Relaxed crystal structures

Lu2Ni12P7 (P-6), relaxed in r2SCAN:
{"group": "P-6", "cell": {"a": 8.949, "c": 3.627}, "sites": [["Lu", "1a", 0, 0, 0], ["Lu", "1d", "1/3", "2/3", 0.5], ["Ni", "3j", 0.1008, 0.3954, 0], ["Ni", "3j", 0.3916, 0.2115, 0], ["Ni", "3k", 0.0489, 0.7657, 0.5], ["Ni", "3k", 0.5443, 0.1176, 0.5], ["P", "1e", "2/3", "1/3", 0], ["P", "3j", 0.0763, 0.6284, 0], ["P", "3k", 0.2597, 0.0394, 0.5]]}

Na2Ni12As7 (P-6), relaxed in r2SCAN:
{"group": "P-6", "cell": {"a": 9.332, "c": 3.721}, "sites": [["Na", "1a", 0, 0, 0], ["Na", "1d", "1/3", "2/3", 0.5], ["Ni", "3j", 0.1014, 0.3858, 0], ["Ni", "3j", 0.3878, 0.2111, 0], ["Ni", "3k", 0.0449, 0.758, 0.5], ["Ni", "3k", 0.5487, 0.1225, 0.5], ["As", "1e", "2/3", "1/3", 0], ["As", "3j", 0.077, 0.6211, 0], ["As", "3k", 0.2577, 0.0373, 0.5]]}

Na2Co3Ni9As7 (P-6), relaxed in r2SCAN:
{"group": "P-6", "cell": {"a": 9.353, "c": 3.714}, "sites": [["Na", "1a", 0, 0, 0], ["Na", "1d", "1/3", "2/3", 0.5], ["Ni", "3j", 0.0989, 0.3859, 0], ["Ni", "3j", 0.388, 0.2119, 0], ["Ni", "3k", 0.0478, 0.7615, 0.5], ["Co", "3k", 0.5423, 0.1113, 0.5], ["As", "1e", "2/3", "1/3", 0], ["As", "3j", 0.0783, 0.6228, 0], ["As", "3k", 0.2555, 0.0393, 0.5]]}

Li2Fe3Ni9P7 (P-6), relaxed in PBEsol:
{"group": "P-6", "cell": {"a": 8.892, "c": 3.476}, "sites": [["Li", "1a", 0, 0, 0], ["Li", "1d", "1/3", "2/3", 0.5], ["Ni", "3j", 0.104, 0.394, 0], ["Ni", "3j", 0.3866, 0.2117, 0], ["Ni", "3k", 0.0502, 0.7696, 0.5], ["Fe", "3k", 0.5424, 0.1171, 0.5], ["P", "1e", "2/3", "1/3", 0], ["P", "3j", 0.0779, 0.6218, 0], ["P", "3k", 0.2552, 0.0411, 0.5]]}

Na2Fe3Ni9As7 (P-6), relaxed in r2SCAN:
{"group": "P-6", "cell": {"a": 9.441, "c": 3.72}, "sites": [["Na", "1a", 0, 0, 0], ["Na", "1d", "1/3", "2/3", 0.5], ["Fe", "3j", 0.0963, 0.3827, 0], ["Ni", "3j", 0.3907, 0.2163, 0], ["Ni", "3k", 0.0467, 0.7604, 0.5], ["Ni", "3k", 0.5468, 0.124, 0.5], ["As", "1e", "2/3", "1/3", 0], ["As", "3j", 0.078, 0.6234, 0], ["As", "3k", 0.258, 0.0417, 0.5]]}

Fe3Co2Ni9P7 (P-6), relaxed in PBEsol:
{"group": "P-6", "cell": {"a": 8.893, "c": 3.316}, "sites": [["Co", "1a", 0, 0, 0], ["Co", "1d", "1/3", "2/3", 0.5], ["Ni", "3j", 0.1095, 0.3974, 0], ["Ni", "3j", 0.3876, 0.2172, 0], ["Ni", "3k", 0.0523, 0.7746, 0.5], ["Fe", "3k", 0.5331, 0.1111, 0.5], ["P", "1e", "2/3", "1/3", 0], ["P", "3j", 0.0864, 0.6202, 0], ["P", "3k", 0.2435, 0.0419, 0.5]]}

Li2Fe3Ni9P7 (P-6), relaxed in r2SCAN:
{"group": "P-6", "cell": {"a": 8.942, "c": 3.549}, "sites": [["Li", "1a", 0, 0, 0], ["Li", "1d", "1/3", "2/3", 0.5], ["Ni", "3j", 0.1012, 0.3927, 0], ["Ni", "3j", 0.3853, 0.2125, 0], ["Ni", "3k", 0.0519, 0.7691, 0.5], ["Fe", "3k", 0.5419, 0.1148, 0.5], ["P", "1e", "2/3", "1/3", 0], ["P", "3j", 0.0829, 0.6268, 0], ["P", "3k", 0.252, 0.0412, 0.5]]}

Li2Fe3Ni9BP6 (P-6), relaxed in r2SCAN:
{"group": "P-6", "cell": {"a": 8.851, "c": 3.529}, "sites": [["Li", "1a", 0, 0, 0], ["Li", "1d", "1/3", "2/3", 0.5], ["Ni", "3j", 0.1, 0.3909, 0], ["Ni", "3j", 0.3976, 0.2188, 0], ["Ni", "3k", 0.0492, 0.7653, 0.5], ["Fe", "3k", 0.551, 0.1344, 0.5], ["B", "1e", "2/3", "1/3", 0], ["P", "3j", 0.0822, 0.6254, 0], ["P", "3k", 0.2547, 0.0424, 0.5]]}

Zr2Fe3Ni9P7 (P-6), relaxed in PBEsol:
{"group": "P-6", "cell": {"a": 8.875, "c": 3.552}, "sites": [["Zr", "1a", 0, 0, 0], ["Zr", "1d", "1/3", "2/3", 0.5], ["Ni", "3j", 0.1044, 0.3938, 0], ["Ni", "3j", 0.3867, 0.2103, 0], ["Ni", "3k", 0.0524, 0.7698, 0.5], ["Fe", "3k", 0.5445, 0.1163, 0.5], ["P", "1e", "2/3", "1/3", 0], ["P", "3j", 0.0739, 0.6211, 0], ["P", "3k", 0.2593, 0.0425, 0.5]]}

Li2Fe3Ni9SiP6 (P-6), relaxed in r2SCAN:
{"group": "P-6", "cell": {"a": 8.954, "c": 3.537}, "sites": [["Li", "1a", 0, 0, 0], ["Li", "1d", "1/3", "2/3", 0.5], ["Ni", "3j", 0.1021, 0.3932, 0], ["Ni", "3j", 0.3805, 0.2111, 0], ["Ni", "3k", 0.0524, 0.77, 0.5], ["Fe", "3k", 0.5394, 0.1103, 0.5], ["Si", "1e", "2/3", "1/3", 0], ["P", "3j", 0.0822, 0.6261, 0], ["P", "3k", 0.2534, 0.0411, 0.5]]}

Li2Fe3Ni9Si4P3 (P-6), relaxed in r2SCAN:
{"group": "P-6", "cell": {"a": 9.033, "c": 3.504}, "sites": [["Li", "1a", 0, 0, 0], ["Li", "1d", "1/3", "2/3", 0.5], ["Ni", "3j", 0.0976, 0.3831, 0], ["Ni", "3j", 0.3829, 0.2131, 0], ["Ni", "3k", 0.0519, 0.7714, 0.5], ["Fe", "3k", 0.534, 0.1094, 0.5], ["Si", "1e", "2/3", "1/3", 0], ["Si", "3j", 0.0847, 0.6226, 0], ["P", "3k", 0.2521, 0.043, 0.5]]}

Li2Fe3Ni9AlP6 (P-6), relaxed in r2SCAN:
{"group": "P-6", "cell": {"a": 8.982, "c": 3.551}, "sites": [["Li", "1a", 0, 0, 0], ["Li", "1d", "1/3", "2/3", 0.5], ["Ni", "3j", 0.1036, 0.3933, 0], ["Ni", "3j", 0.3715, 0.2072, 0], ["Ni", "3k", 0.0543, 0.7708, 0.5], ["Fe", "3k", 0.5313, 0.0986, 0.5], ["Al", "1e", "2/3", "1/3", 0], ["P", "3j", 0.0813, 0.6251, 0], ["P", "3k", 0.2519, 0.041, 0.5]]}

Na2Co3Ni9Ge4As3 (P-6), relaxed in PBEsol:
{"group": "P-6", "cell": {"a": 9.313, "c": 3.623}, "sites": [["Na", "1a", 0, 0, 0], ["Na", "1d", "1/3", "2/3", 0.5], ["Ni", "3j", 0.1083, 0.3842, 0], ["Ni", "3j", 0.3868, 0.2075, 0], ["Ni", "3k", 0.0443, 0.761, 0.5], ["Co", "3k", 0.5415, 0.117, 0.5], ["Ge", "1e", "2/3", "1/3", 0], ["Ge", "3j", 0.0666, 0.6085, 0], ["As", "3k", 0.258, 0.0382, 0.5]]}

Li2Cr3Ni9P7 (P-6), relaxed in PBEsol:
{"group": "P-6", "cell": {"a": 8.904, "c": 3.505}, "sites": [["Li", "1a", 0, 0, 0], ["Li", "1d", "1/3", "2/3", 0.5], ["Ni", "3j", 0.1039, 0.3945, 0], ["Ni", "3j", 0.3847, 0.2105, 0], ["Ni", "3k", 0.0517, 0.7725, 0.5], ["Cr", "3k", 0.5446, 0.1149, 0.5], ["P", "1e", "2/3", "1/3", 0], ["P", "3j", 0.0779, 0.6231, 0], ["P", "3k", 0.2569, 0.0425, 0.5]]}

Li2Fe3Ni9Si4P3 (P-6), relaxed in r2SCAN:
{"group": "P-6", "cell": {"a": 8.986, "c": 3.565}, "sites": [["Li", "1a", 0, 0, 0], ["Li", "1d", "1/3", "2/3", 0.5], ["Ni", "3j", 0.1012, 0.3917, 0], ["Ni", "3j", 0.3808, 0.2137, 0], ["Ni", "3k", 0.0553, 0.7622, 0.5], ["Fe", "3k", 0.5408, 0.1138, 0.5], ["Si", "1e", "2/3", "1/3", 0], ["P", "3j", 0.0818, 0.6244, 0], ["Si", "3k", 0.2496, 0.0422, 0.5]]}
